Relaxed crystal structures

Mn3O7 (P-1), relaxed in r2SCAN+U:
{"group": "P-1", "cell": {"a": 6.319, "b": 6.331, "c": 6.372, "alpha": 72.91, "beta": 73.56, "gamma": 72.13}, "sites": [["Mn", "2i", 0.0807, 0.2837, 0.1462], ["Mn", "2i", 0.2119, 0.855, 0.4313], ["Mn", "2i", 0.3618, 0.4229, 0.7176], ["O", "2i", 0.0544, 0.4008, 0.8398], ["O", "2i", 0.0976, 0.1633, 0.4531], ["O", "2i", 0.1966, 0.9808, 0.133], ["O", "2i", 0.2269, 0.733, 0.7404], ["O", "2i", 0.3352, 0.544, 0.411], ["O", "2i", 0.3748, 0.3357, 0.0241], ["O", "2i", 0.4898, 0.1268, 0.6896]]}

MnO2 (Cmcm), relaxed in r2SCAN+U:
{"group": "Cmcm", "cell": {"a": 2.818, "b": 9.208, "c": 9.39}, "sites": [["Mn", "8f", 0, 0.134, 0.0759], ["O", "4b", 0, 0.5, 0], ["O", "4c", 0, 0.0607, 0.25], ["O", "8f", 0, 0.7615, 0.1073]]}

GdMnO4 (P4/nmm), relaxed in r2SCAN+U:
{"group": "P4/nmm", "origin": 2, "cell": {"a": 3.584, "c": 10.721}, "sites": [["Gd", "2c", 0.25, 0.25, 0.8703], ["Mn", "2c", 0.25, 0.25, 0.3235], ["O", "2c", 0.25, 0.25, 0.0841], ["O", "2c", 0.25, 0.25, 0.476], ["O", "4f", 0.75, 0.25, 0.2776]]}
